Relaxed structures: VAl12

One point defect at a time was put into VAl12: Al vacancy; Al interstitial. The perfect cell has 52 atoms. Its lattice was held, and the atoms relaxed.

A neutral Al vacancy in VAl12 (Im-3), 52-atom cell, spin-polarized, relaxed in r2SCAN:
51
Lattice="-7.5261 0 7.5261 0 7.5261 -7.5261 -7.5261 0 -7.5261" pbc="T T T"
Al -6.131 7.52 -12.758
Al -6.115 7.517 -9.842
Al -7.527 2.303 -8.926
Al -7.519 5.206 -8.929
Al -12.767 6.126 -7.526
Al -5.196 6.102 -7.526
Al -2.308 6.141 -7.526
Al -9.842 6.232 -7.526
V -7.473 7.495 -7.526
V -0.027 7.518 -7.526
Al -7.527 2.303 -6.126
Al -5.148 3.744 -6.063
Al -12.703 3.755 -6.067
Al -9.897 3.787 -6.087
Al -2.351 3.78 -6.062
Al -7.519 5.206 -6.123
Al -8.927 0.005 -5.201
Al -11.283 1.459 -5.154
Al -3.777 1.451 -5.181
Al -11.297 6.078 -5.176
Al -3.757 6.068 -5.15
Al -6.115 7.517 -5.21
Al -13.601 2.361 -3.775
Al -6.074 2.361 -3.751
Al -1.465 2.357 -3.779
V -11.284 3.758 -3.767
V -3.758 3.758 -3.759
Al -13.581 5.163 -3.763
Al -8.983 5.169 -3.775
Al -6.055 5.163 -3.763
Al -1.457 5.169 -3.751
Al -8.991 2.357 -3.747
Al -3.757 1.459 -2.372
Al -11.283 6.068 -2.376
Al -8.924 0.007 -2.269
Al -11.303 1.451 -2.345
Al -3.771 6.078 -2.35
Al -6.131 7.52 -2.294
Al -12.674 3.744 -1.463
Al -9.877 3.78 -1.464
Al -5.177 3.755 -1.459
Al -7.552 2.292 -1.372
Al -2.371 3.787 -1.439
Al -7.522 5.227 -1.413
Al -12.777 1.393 0
Al -5.196 1.389 0
Al -2.306 1.406 0
Al -7.552 2.292 1.372
Al -7.522 5.227 1.413
Al -8.924 0.007 2.269
Al -8.927 0.005 5.201

A neutral Al vacancy in VAl12 (Im-3), 52-atom cell, spin-polarized, relaxed in PBEsol:
51
Lattice="-7.5174 0 7.5174 0 7.5174 -7.5174 -7.5174 0 -7.5174" pbc="T T T"
Al -6.141 7.509 -12.743
Al -6.12 7.506 -9.816
Al -7.515 2.296 -8.901
Al -7.517 5.219 -8.898
Al -12.753 6.118 -7.517
Al -5.191 6.115 -7.517
Al -2.315 6.149 -7.517
Al -9.833 6.262 -7.517
V -7.478 7.504 -7.517
V -0.028 7.497 -7.517
Al -7.515 2.296 -6.133
Al -12.67 3.742 -6.062
Al -9.897 3.781 -6.085
Al -7.517 5.219 -6.137
Al -5.137 3.748 -6.043
Al -2.361 3.786 -6.038
Al -8.907 -0.001 -5.199
Al -3.776 1.445 -5.151
Al -11.279 6.057 -5.162
Al -6.12 7.506 -5.219
Al -11.264 1.457 -5.147
Al -3.754 6.065 -5.127
Al -13.584 2.368 -3.767
Al -8.969 2.365 -3.754
Al -6.067 2.368 -3.75
Al -1.452 2.365 -3.764
V -11.264 3.745 -3.761
V -3.747 3.745 -3.756
Al -13.566 5.144 -3.755
Al -6.048 5.144 -3.763
Al -8.967 5.151 -3.777
Al -1.45 5.151 -3.741
Al -11.294 1.445 -2.366
Al -3.747 1.457 -2.371
Al -11.272 6.065 -2.39
Al -3.762 6.057 -2.355
Al -8.903 0.016 -2.255
Al -6.141 7.509 -2.292
Al -12.654 3.748 -1.474
Al -5.153 3.742 -1.455
Al -9.878 3.786 -1.479
Al -7.545 2.286 -1.362
Al -2.38 3.781 -1.432
Al -7.511 5.215 -1.398
Al -12.769 1.37 0
Al -5.194 1.375 0
Al -2.303 1.392 0
Al -7.545 2.286 1.362
Al -7.511 5.215 1.398
Al -8.903 0.016 2.255
Al -8.907 -0.001 5.199

A neutral Al interstitial in VAl12 (Im-3), 52-atom cell, relaxed in r2SCAN:
{"group": "Fmmm", "cell": {"a": 15.052, "b": 15.052, "c": 15.052}, "sites": [["Al", "4a", 0, 0, 0], ["Al", "16m", 0, 0.096, 0.3397], ["Al", "16m", 0, 0.1019, 0.1518], ["Al", "16n", 0.1557, 0, 0.3463], ["Al", "16n", 0.1558, 0, 0.1468], ["Al", "16o", 0.0946, 0.0919, 0.5], ["Al", "16o", 0.1205, 0.112, 0], ["Al", "32p", 0.0929, 0.2459, 0.3997], ["Al", "32p", 0.1506, 0.1558, 0.2474], ["Al", "32p", 0.2432, 0.1514, 0.4026], ["V", "8c", 0, 0.25, 0.25], ["V", "8g", 0.2456, 0, 0.5]]}

A neutral Al interstitial in VAl12 (Im-3), 52-atom cell, relaxed in PBEsol:
{"group": "Fmm2", "cell": {"a": 15.035, "b": 15.035, "c": 15.035}, "sites": [["Al", "4a", 0, 0, 0.499], ["Al", "8c", 0, 0.0951, 0.8375], ["Al", "8c", 0, 0.0951, 0.1605], ["Al", "8c", 0, 0.1005, 0.6522], ["Al", "8c", 0, 0.1005, 0.3458], ["Al", "8d", 0.1569, 0, 0.1542], ["Al", "8d", 0.1569, 0, 0.8438], ["Al", "8d", 0.1574, 0, 0.3508], ["Al", "8d", 0.1574, 0, 0.6473], ["Al", "16e", 0.0916, 0.2461, 0.0981], ["Al", "16e", 0.0916, 0.2461, 0.8999], ["Al", "16e", 0.0935, 0.091, 0.999], ["Al", "16e", 0.1207, 0.1111, 0.499], ["Al", "16e", 0.152, 0.1571, 0.7462], ["Al", "16e", 0.152, 0.1571, 0.2518], ["Al", "16e", 0.2427, 0.1529, 0.0951], ["Al", "16e", 0.2427, 0.1529, 0.903], ["V", "8c", 0, 0.25, 0.749], ["V", "8d", 0.2448, 0, 0.999]]}
